Relaxed surfaces of HfSnPt (F-43m)

Miller indices refer to the conventional cell with roughly a = 6.3 Å. A slab's termination, or an adsorbate's site, needn't be the most stable one. Unless it was free, the lattice is the bulk crystal's, which may come from another functional.

A (100) slab with CO added as an adsorbate (CHf6OPt6Sn6), relaxed in r2SCAN+rVV10 with the first 11 atoms held:
20
Lattice="6.3232 0 0 0 6.3232 0 0 0 24.4848" pbc="T T F"
Pt 1.581 4.742 6.602
Sn 3.3 0.138 7.668
Sn 6.185 3.024 7.668
Hf 6.314 0.011 7.906
Hf 3.171 3.151 7.906
Pt 1.581 1.581 9.45
Pt 4.742 4.742 9.452
Hf 3.16 0 10.992
Sn 6.321 0 10.992
Hf 0.002 3.162 10.992
Sn 3.163 3.162 10.992
Pt 4.753 1.575 12.56
Pt 1.576 4.753 12.563
Sn 3.147 0.004 14.127
Sn 0.005 3.143 14.126
Hf 3.308 3.307 14.228
Hf 6.275 6.274 14.216
C 4.702 4.698 15.095
Pt 1.659 1.657 15.475
O 5.474 5.468 15.902
